NaAgSc2TeSe3 (Pmmm)

This crystal was derived from NaLiSc2Te4 (P4/mmm; itself a randomly generated crystal) by replacing Li by Ag, then replacing 75% of the Te by Se in an ordered pattern.

Method
r2SCAN: meta-GGA DFT (our DFT code), gave the structure
PBE: plane-wave DFT (VASP), relaxed for itself
PET-MAD-S 1.6: machine-learned potential, relaxed for itself
PBEsol: plane-wave DFT (GPAW), relaxed for itself

Computing times, on virtual CPUs of a shared Intel Xeon (Granite Rapids) server
Method | k-points | One run
r2SCAN (our DFT code) | 6×6×6 | 2.5 min on 2 CPUs
r2SCAN (VASP) | 6×6×6 | not given
PBE (VASP) | 6×6×6 | not given
PBEsol (GPAW) | 6×6×6 | not given
MS2 (VASP) | 6×6×6 | not given
PET-MAD-S 1.6 | n/a | under 1 s on 1 CPU
One run is the wall time to compute the 8-atom cell from scratch, at fixed geometry with those k-points, plus any analysis of its bands, orbitals and charges, which differs between methods.

A machine-learned potential finds that this structure, once disturbed, distorts and gains at least 8 meV per atom. The density of states is a broadened average over interpolated bands, and can be 20% or more from the value at the Fermi level itself.

Properties
Property | Method and value
Formation energy (eV/atom) | r2SCAN gives −1.261, PBE gives −1.052, PET-MAD-S 1.6 gives −1.285, PBEsol gives −1.068
Volume per atom (Å³) | r2SCAN gives 22.74, PBE gives 23.05, PET-MAD-S 1.6 gives 22.86, PBEsol gives 21.91
Bulk modulus (GPa) | PET-MAD-S 1.6 gives 79
Density of states within 0.4 eV of E_F (states/eV per atom) | r2SCAN gives 0.23, PBE gives 0.27, PBEsol gives 0.26

It has no band gap in r2SCAN.

Stability
At 0 K, PET-MAD-S 1.6 finds it unstable, with imaginary vibration at the zone centre (down to 90i cm⁻¹).

Structure
Orthorhombic, Pmmm (No. 47), with a = 5.617 Å, b = 5.681 Å, c = 5.700 Å
Ag 1c (0, 0, 1/2)
Na 1h (1/2, 1/2, 1/2)
Sc 1b (1/2, 0, 0), 1e (0, 1/2, 0)
Se 1f (1/2, 1/2, 0), 1g (0, 1/2, 1/2), 1a (0, 0, 0)
Te 1d (1/2, 0, 1/2)